Relaxed crystal structures

Ba2CuTeO6 (I4/mmm), relaxed in r2SCAN+rVV10:
{"group": "I4/mmm", "cell": {"a": 5.576, "c": 8.639}, "sites": [["Ba", "4d", 0, 0.5, 0.25], ["Cu", "2a", 0, 0, 0], ["Te", "2b", 0, 0, 0.5], ["O", "4e", 0, 0, 0.2791], ["O", "8h", 0.2523, 0.2523, 0]]}

Cu(OH)F (P21/c), relaxed in r2SCAN+rVV10:
{"group": "P2_1/c", "cell": {"a": 5.039, "b": 6.309, "c": 5.29, "beta": 113.61}, "sites": [["Cu", "4e", 0.99, 0.1208, 0.2572], ["F", "4e", 0.7278, 0.1127, 0.8725], ["O", "4e", 0.174, 0.1383, 0.6613], ["H", "4e", 0.3891, 0.1368, 0.7494]]}
